Relaxed structures: P42/mnm MgF2(110) on Cmcm YBO3(100)

3 cells of MgF2(110) on 1 of YBO3(100), with [1-10] along [010]; the film is strained by +0.5% and −2.9% in the plane and +1.0% along its normal. The learned potential PET-MAD placed the film on the substrate, for up to three pairs of terminations. DFT then relaxed up to 6 Å on each side of the interface, with the rest of the substrate held and the rest of the film rigid, and the same atoms of each slab alone.

The interface (24 B, 72 F, 36 Mg, 72 O and 24 Y atoms), relaxed in r2SCAN+rVV10:
228
Lattice="6.5191 0 0 0 8.8158 0 0 0 56" pbc="T T F"
O 2.041 0.922 7.223
O 2.041 3.487 7.225
O 4.481 5.329 7.221
O 4.48 7.894 7.221
Y -0.001 0 7.552
Y 0.003 4.41 7.551
B 1.791 2.205 7.788
B 4.728 6.612 7.786
O 0.221 2.204 7.963
O 6.301 6.612 7.963
Y 3.259 0 9.016
Y 3.26 4.408 9.019
O 2.461 2.203 9.165
O 4.06 6.611 9.164
O 5.298 0.928 9.255
B 5.988 2.205 9.259
O 5.303 3.486 9.257
O 1.223 5.336 9.257
B 0.532 6.613 9.261
O 1.217 7.893 9.258
O 0.357 2.203 10.435
O 6.162 6.61 10.436
B 1.883 2.203 10.562
B 4.636 6.611 10.561
Y 0 0 11.181
O 2.224 0.961 11.185
O 2.225 3.446 11.183
Y 0 4.407 11.181
O 4.294 5.369 11.184
O 4.295 7.854 11.184
Y 3.26 0 12.94
O 5.487 0.953 12.882
O 5.487 3.455 12.882
Y 3.26 4.408 12.94
O 1.032 5.361 12.882
O 1.032 7.862 12.882
B 5.127 2.204 13.501
B 1.392 6.612 13.501
O 3.627 2.204 13.636
O 2.892 6.612 13.636
Y 0 0 14.867
O 2.052 0.935 14.867
B 2.76 2.204 14.867
O 5.753 2.204 14.867
O 2.052 3.472 14.867
Y 0 4.408 14.867
O 4.467 5.343 14.867
O 0.766 6.612 14.867
B 3.759 6.612 14.867
O 4.467 7.88 14.867
O 3.627 2.204 16.097
O 2.892 6.612 16.097
B 5.127 2.204 16.232
B 1.392 6.612 16.232
Y 3.26 0 16.794
Y 3.26 4.408 16.794
O 5.487 0.953 16.851
O 5.487 3.455 16.851
O 1.032 5.361 16.851
O 1.032 7.862 16.851
O 2.228 0.953 18.537
O 2.228 3.455 18.537
O 4.291 5.361 18.537
O 4.291 7.862 18.537
Y 0 0 18.594
Y 0 4.408 18.594
B 1.868 2.204 19.155
B 4.651 6.612 19.155
O 0.368 2.204 19.29
O 6.152 6.612 19.29
Y 3.26 0 20.521
O 5.312 0.935 20.521
O 2.494 2.204 20.521
B 6.02 2.204 20.521
O 5.312 3.472 20.521
Y 3.26 4.408 20.521
O 1.207 5.343 20.521
B 0.499 6.612 20.521
O 4.026 6.612 20.521
O 1.207 7.88 20.521
O 0.368 2.204 21.751
O 6.152 6.612 21.751
B 1.868 2.204 21.886
B 4.651 6.612 21.886
Y 0 0 22.448
Y 0 4.408 22.448
O 2.228 0.953 22.505
O 2.228 3.455 22.505
O 4.291 5.361 22.505
O 4.291 7.862 22.505
O 1.048 5.355 24.145
O 1.051 7.866 24.14
Y 3.254 0.001 24.223
Y 3.255 4.404 24.224
O 5.51 0.966 24.267
O 5.509 3.44 24.264
B 1.368 6.612 24.758
B 5.135 2.203 24.889
O 2.899 6.61 24.892
O 3.628 2.203 24.979
O 2.03 0.936 26.15
O 0.719 6.614 26.088
B 3.738 6.61 26.112
B 2.743 2.204 26.167
O 2.031 3.472 26.15
O 4.443 5.334 26.152
O 4.443 7.887 26.151
Y 6.48 0.003 26.282
O 5.69 2.206 26.343
Y 6.482 4.407 26.277
O 2.884 6.611 27.312
O 3.512 2.203 27.451
B 1.328 6.611 27.479
B 5.01 2.203 27.737
Y 3.126 4.453 27.919
Y 3.126 8.769 27.913
O 1.02 5.341 28.037
O 1.022 7.88 28.041
O 5.303 0.942 28.388
O 5.302 3.459 28.396
F 2.479 0.723 29.846
F 2.478 3.665 29.846
F 2.626 6.596 29.863
Mg 5.738 0.738 30.417
Mg 5.735 3.648 30.428
F 0.501 2.193 30.737
F 4.474 5.141 30.741
F 4.476 8.061 30.728
F 4.457 2.191 30.879
F 0.465 5.137 30.921
F 0.465 8.065 30.919
Mg 2.484 2.193 31.117
Mg 2.431 5.154 31.117
Mg 5.73 6.602 31.139
Mg 2.432 8.046 31.111
F 2.457 0.708 32.371
F 2.456 3.674 32.372
F 2.474 6.602 32.402
F 5.691 0.688 32.942
F 5.691 3.696 32.94
F 5.652 6.6 33.025
Mg 5.687 2.192 34.198
Mg 2.43 0.723 34.345
F 1.137 2.192 34.298
F 3.722 2.192 34.312
Mg 2.429 3.66 34.346
F 1.138 5.139 34.307
F 3.724 5.13 34.331
Mg 5.689 5.099 34.31
F 1.138 8.061 34.308
F 3.724 8.07 34.332
Mg 5.69 8.101 34.311
Mg 2.438 6.6 34.368
F 5.691 0.723 35.624
F 5.691 3.661 35.624
F 5.691 6.6 35.624
F 2.432 0.723 36.296
F 2.432 3.661 36.296
F 2.432 6.6 36.296
Mg 5.692 0.724 37.598
F 0.47 2.19 37.597
Mg 2.432 2.192 37.598
F 4.395 2.196 37.599
Mg 5.692 3.663 37.598
F 0.47 5.129 37.597
Mg 2.432 5.131 37.598
F 4.395 5.135 37.599
Mg 5.692 6.602 37.598
F 0.47 8.067 37.597
Mg 2.432 8.069 37.598
F 4.395 8.073 37.599
F 2.431 0.723 38.899
F 2.431 3.661 38.899
F 2.431 6.6 38.899
F 5.692 0.723 39.572
F 5.692 3.661 39.572
F 5.692 6.6 39.572
Mg 2.433 0.724 40.873
F 1.135 2.196 40.875
F 3.729 2.19 40.873
Mg 5.692 2.192 40.873
Mg 2.433 3.663 40.873
F 1.135 5.135 40.875
F 3.729 5.129 40.873
Mg 5.692 5.131 40.873
Mg 2.433 6.602 40.873
F 1.135 8.073 40.875
F 3.729 8.067 40.873
Mg 5.692 8.069 40.873
F 5.691 0.723 42.175
F 5.691 3.661 42.175
F 5.691 6.6 42.175
F 2.432 0.723 42.847
F 2.432 3.661 42.847
F 2.432 6.6 42.847
Mg 2.43 2.192 44.118
Mg 2.43 5.131 44.118
Mg 2.43 8.069 44.118
Mg 5.69 0.722 44.201
F 0.471 2.191 44.16
F 4.388 2.191 44.161
Mg 5.69 3.661 44.201
F 0.471 5.13 44.16
F 4.388 5.13 44.161
Mg 5.69 6.6 44.201
F 0.471 8.068 44.16
F 4.388 8.068 44.161
F 2.433 0.722 45.432
F 2.433 3.661 45.432
F 2.433 6.599 45.432
F 5.692 0.723 46.185
F 5.692 3.662 46.185
F 5.692 6.6 46.185
Mg 2.432 0.724 47.34
Mg 2.432 3.662 47.34
Mg 2.432 6.601 47.34
F 1.191 2.192 47.558
F 3.674 2.193 47.561
Mg 5.692 2.194 47.603
F 1.191 5.13 47.558
F 3.674 5.131 47.561
Mg 5.692 5.132 47.603
F 1.191 8.069 47.558
F 3.674 8.07 47.561
Mg 5.692 8.071 47.603
F 5.691 0.724 48.783
F 5.691 3.662 48.783
F 5.691 6.601 48.783

The strained slab of P42/mnm MgF2(110) alone (72 F and 36 Mg atoms), relaxed in r2SCAN+rVV10:
108
Lattice="6.5191 0 0 0 8.8158 0 0 0 33.6" pbc="T T F"
F 2.428 0.723 7.255
F 2.428 3.661 7.255
F 2.428 6.6 7.255
Mg 2.429 2.192 8.419
Mg 2.43 5.13 8.419
Mg 2.429 8.069 8.419
F 0.41 2.191 8.483
F 4.449 2.192 8.48
F 0.41 5.13 8.483
F 4.449 5.13 8.479
F 0.41 8.069 8.483
F 4.449 8.069 8.479
Mg 5.689 0.722 8.685
Mg 5.689 3.661 8.685
Mg 5.689 6.599 8.685
F 2.432 0.722 9.851
F 2.432 3.661 9.851
F 2.431 6.6 9.851
F 5.687 0.722 10.601
F 5.687 3.661 10.601
F 5.687 6.599 10.601
Mg 2.429 0.722 11.83
Mg 2.429 3.661 11.83
Mg 2.429 6.599 11.83
F 1.127 2.191 11.872
F 3.73 2.191 11.873
Mg 5.688 2.191 11.913
F 1.127 5.13 11.872
F 3.73 5.13 11.873
Mg 5.688 5.13 11.913
F 1.127 8.069 11.872
F 3.73 8.069 11.873
Mg 5.688 8.069 11.913
F 5.688 0.722 13.187
F 5.688 3.661 13.187
F 5.688 6.599 13.187
F 2.429 0.722 13.86
F 2.429 3.661 13.86
F 2.429 6.6 13.86
Mg 5.689 0.724 15.161
F 0.467 2.19 15.161
Mg 2.429 2.192 15.161
F 4.392 2.196 15.162
Mg 5.689 3.663 15.161
F 0.467 5.128 15.161
Mg 2.429 5.13 15.161
F 4.392 5.134 15.162
Mg 5.689 6.601 15.161
F 0.467 8.067 15.161
Mg 2.429 8.069 15.161
F 4.392 8.073 15.162
F 2.429 0.722 16.463
F 2.429 3.661 16.463
F 2.429 6.599 16.463
F 5.689 0.722 17.135
F 5.689 3.661 17.135
F 5.689 6.6 17.135
Mg 2.43 0.724 18.437
F 1.132 2.196 18.438
F 3.727 2.19 18.436
Mg 5.689 2.192 18.437
Mg 2.43 3.663 18.437
F 1.132 5.134 18.438
F 3.727 5.128 18.436
Mg 5.689 5.13 18.437
Mg 2.43 6.601 18.437
F 1.132 8.073 18.438
F 3.727 8.067 18.436
Mg 5.689 8.069 18.437
F 5.688 0.722 19.738
F 5.688 3.661 19.738
F 5.688 6.599 19.738
F 2.429 0.722 20.411
F 2.429 3.661 20.411
F 2.429 6.6 20.411
F 0.469 2.191 21.723
Mg 2.427 2.192 21.682
F 4.385 2.191 21.724
F 0.469 5.129 21.723
Mg 2.427 5.13 21.682
F 4.385 5.129 21.724
F 0.469 8.068 21.723
Mg 2.427 8.069 21.682
F 4.385 8.068 21.724
Mg 5.687 0.722 21.765
Mg 5.687 3.661 21.765
Mg 5.687 6.599 21.765
F 2.43 0.722 22.995
F 2.43 3.66 22.995
F 2.43 6.599 22.995
F 5.689 0.723 23.748
F 5.689 3.661 23.748
F 5.689 6.6 23.748
Mg 2.429 0.723 24.904
Mg 2.429 3.662 24.904
Mg 2.429 6.6 24.904
F 1.188 2.192 25.122
F 3.671 2.192 25.125
F 1.188 5.13 25.122
F 3.671 5.131 25.125
F 1.188 8.069 25.122
F 3.671 8.07 25.125
Mg 5.689 2.193 25.166
Mg 5.689 5.132 25.166
Mg 5.689 8.071 25.166
F 5.689 0.723 26.347
F 5.689 3.662 26.347
F 5.689 6.6 26.347
